Relaxed surfaces of Ho2O3 (C2/m)

Miller indices refer to the conventional cell with roughly a = 13.9 Å, b = 3.5 Å, c = 8.5 Å, beta = 100.2°. A slab's termination, or an adsorbate's site, needn't be the most stable one. Unless it was free, the lattice is the bulk crystal's, which may come from another functional.

A (20-1) slab (12 Ho and 18 O atoms), relaxed in r2SCAN:
30
Lattice="3.4601 0 0 1.73 10.0057 0 0 0 25.8543" pbc="T T F"
O 3.46 4.125 7.753
O 1.73 7.45 7.782
Ho 1.73 5.264 8.392
Ho 3.46 8.446 8.602
O 1.73 0.796 8.674
Ho 3.46 2.179 8.863
O 1.73 3.583 9.911
O 3.46 6.346 9.964
O 1.73 9.019 10.21
O 3.46 1.707 11.132
Ho 1.73 0.282 11.288
Ho 3.46 3.991 11.436
Ho 1.73 7.16 11.419
O 1.73 5.163 12.254
O 3.46 8.152 12.371
O 1.73 0.591 13.484
O 3.46 3.581 13.601
Ho 3.46 1.583 14.435
Ho 1.73 4.753 14.418
Ho 3.46 8.461 14.566
O 1.73 7.037 14.722
O 1.73 9.73 15.644
O 1.73 2.397 15.891
O 3.46 5.161 15.943
Ho 1.73 6.564 16.992
O 3.46 7.947 17.18
Ho 1.73 0.298 17.252
Ho 3.46 3.48 17.462
O 3.46 1.294 18.073
O 1.73 4.618 18.101

A (401) slab (24 Ho and 36 O atoms), relaxed in r2SCAN:
60
Lattice="3.4601 0 0 -1.73 19.5529 0 0 0 26.9619" pbc="T T F"
O 0 13.9 7.999
O 0 0.689 8.159
O 0 10.943 8.438
O 1.73 7.475 8.467
Ho 1.73 12.69 8.622
Ho 0 6.245 8.902
O 1.73 4.483 9.006
Ho 0 19.28 8.988
Ho 0 2.74 9.2
Ho 1.73 9.574 9.206
Ho 0 15.628 9.295
O 1.73 17.328 9.322
O 1.73 1.681 9.943
O 1.73 14.482 9.966
O 0 9.009 10.529
O 1.73 11.606 10.726
O 0 6.034 10.998
O 0 18.942 11.26
O 0 3.213 11.376
Ho 1.73 4.742 11.713
Ho 1.73 17.643 11.67
O 0 15.983 11.784
Ho 0 10.933 11.928
Ho 1.73 1.554 12.136
Ho 1.73 14.167 12.091
Ho 0 7.771 12.387
O 1.73 9.32 12.723
O 0 13.046 12.69
O 1.73 6.494 13.109
O 0 0.99 13.361
O 1.73 3.484 13.601
O 1.73 17.533 13.853
O 1.73 14.707 14.239
O 0 10.981 14.272
Ho 0 16.257 14.575
Ho 0 2.92 14.826
Ho 1.73 9.861 14.871
Ho 0 13.094 15.034
O 0 8.045 15.178
Ho 1.73 19.285 15.248
Ho 1.73 6.384 15.292
O 1.73 1.262 15.586
O 0 5.086 15.702
O 0 17.993 15.963
O 1.73 12.422 16.236
O 0 15.019 16.433
O 0 2.793 17.019
O 1.73 9.545 16.996
O 1.73 6.699 17.64
Ho 0 8.399 17.667
Ho 1.73 1.735 17.762
Ho 1.73 14.453 17.756
Ho 0 4.747 17.974
O 1.73 19.544 17.956
Ho 0 17.782 18.06
Ho 1.73 11.337 18.34
O 0 13.084 18.524
O 1.73 16.552 18.495
O 1.73 3.785 18.803
O 0 10.127 18.963

A (20-1) slab (18 Ho and 27 O atoms), relaxed in r2SCAN with the first 19 atoms held:
45
Lattice="3.4601 0 0 1.73 10.0057 0 0 0 31.684" pbc="T T F"
O 1.73 5.127 12.227
O 3.46 8.176 12.355
O 1.73 0.567 13.5
O 3.46 3.616 13.628
Ho 3.46 1.574 14.371
Ho 1.73 4.785 14.415
O 1.73 7.054 14.609
Ho 3.46 8.437 14.574
O 1.73 9.777 15.685
O 1.73 2.494 15.842
O 3.46 5.217 15.999
Ho 1.73 6.556 17.11
O 3.46 7.939 17.075
Ho 1.73 0.202 17.269
Ho 3.46 3.414 17.313
O 3.46 1.371 18.056
O 1.73 4.42 18.184
O 1.73 6.817 19.329
O 3.46 9.866 19.457
O 3.46 4.099 7.767
O 1.73 7.418 7.786
Ho 1.73 5.241 8.408
Ho 3.46 8.406 8.618
O 1.73 0.77 8.71
Ho 3.46 2.158 8.879
O 1.73 3.542 9.913
O 3.46 6.323 9.975
O 1.73 8.991 10.211
O 3.46 1.688 11.182
Ho 1.73 0.254 11.282
Ho 3.46 3.975 11.438
Ho 1.73 7.154 11.457
Ho 3.46 1.013 20.246
Ho 3.46 7.84 20.227
Ho 1.73 4.733 20.402
O 3.46 3.3 20.502
O 3.46 6.002 21.473
O 1.73 8.67 21.709
O 1.73 1.446 21.771
Ho 3.46 2.829 22.805
O 1.73 4.217 22.974
Ho 1.73 6.588 23.066
Ho 3.46 9.753 23.276
O 3.46 0.888 23.917
O 3.46 7.575 23.898
